Relaxed surfaces of Rh2Sb (Pnma)

Miller indices refer to the conventional cell with roughly a = 5.7 Å, b = 4.2 Å, c = 7.9 Å. A slab's termination, or an adsorbate's site, needn't be the most stable one. Unless it was free, the lattice is the bulk crystal's, which may come from another functional.

A (100) slab with CO added as an adsorbate (CORh32Sb16), relaxed in RPBE with the first 34 atoms held:
50
Lattice="-8.4818 0 0 -4.2409 -8.0825 0 0 0 25.6118" pbc="T T F"
Rh -7.422 -2.54 6.21
Rh -3.181 -2.54 6.21
Sb -5.301 -1.095 6.683
Sb -1.06 -1.095 6.683
Sb -7.422 -5.072 6.944
Sb -3.181 -5.072 6.944
Rh -11.662 -7.726 7.144
Rh -7.422 -7.726 7.144
Rh -9.542 -3.597 7.803
Rh -5.301 -3.597 7.803
Rh -9.542 -6.317 8.523
Rh -5.301 -6.317 8.523
Rh -7.422 -1.886 8.891
Rh -3.181 -1.886 8.891
Rh -7.422 -4.671 9.603
Rh -3.181 -4.671 9.603
Sb -11.662 -7.392 9.77
Sb -7.422 -7.392 9.77
Sb -9.542 -3.167 10.347
Sb -5.301 -3.167 10.347
Rh -5.301 -0.572 10.684
Rh -1.06 -0.572 10.684
Rh -9.542 -5.702 11.315
Rh -5.301 -5.702 11.315
Rh -7.422 -2.38 11.796
Rh -3.181 -2.38 11.796
Rh -11.662 -7.51 12.428
Rh -7.422 -7.51 12.428
Sb -7.422 -4.915 12.765
Sb -3.181 -4.915 12.765
Sb -5.301 -0.69 13.342
Sb -1.06 -0.69 13.342
Rh -9.542 -3.411 13.509
Rh -5.301 -3.411 13.509
Rh -5.301 -6.203 14.199
Rh -9.542 -6.216 14.251
Rh -7.423 -1.767 14.583
Rh -3.18 -1.767 14.583
Rh -7.436 -4.485 15.306
Rh -3.167 -4.485 15.306
Rh -5.301 -0.4 15.977
Rh -1.06 -0.371 15.96
Sb -9.542 -3.022 16.172
Sb -5.301 -3.039 16.172
Sb -11.647 -6.989 16.378
Sb -7.437 -6.989 16.378
Rh -5.301 -5.576 16.868
Rh -9.542 -5.553 17.029
C -9.542 -5.378 18.895
O -9.542 -5.282 20.054
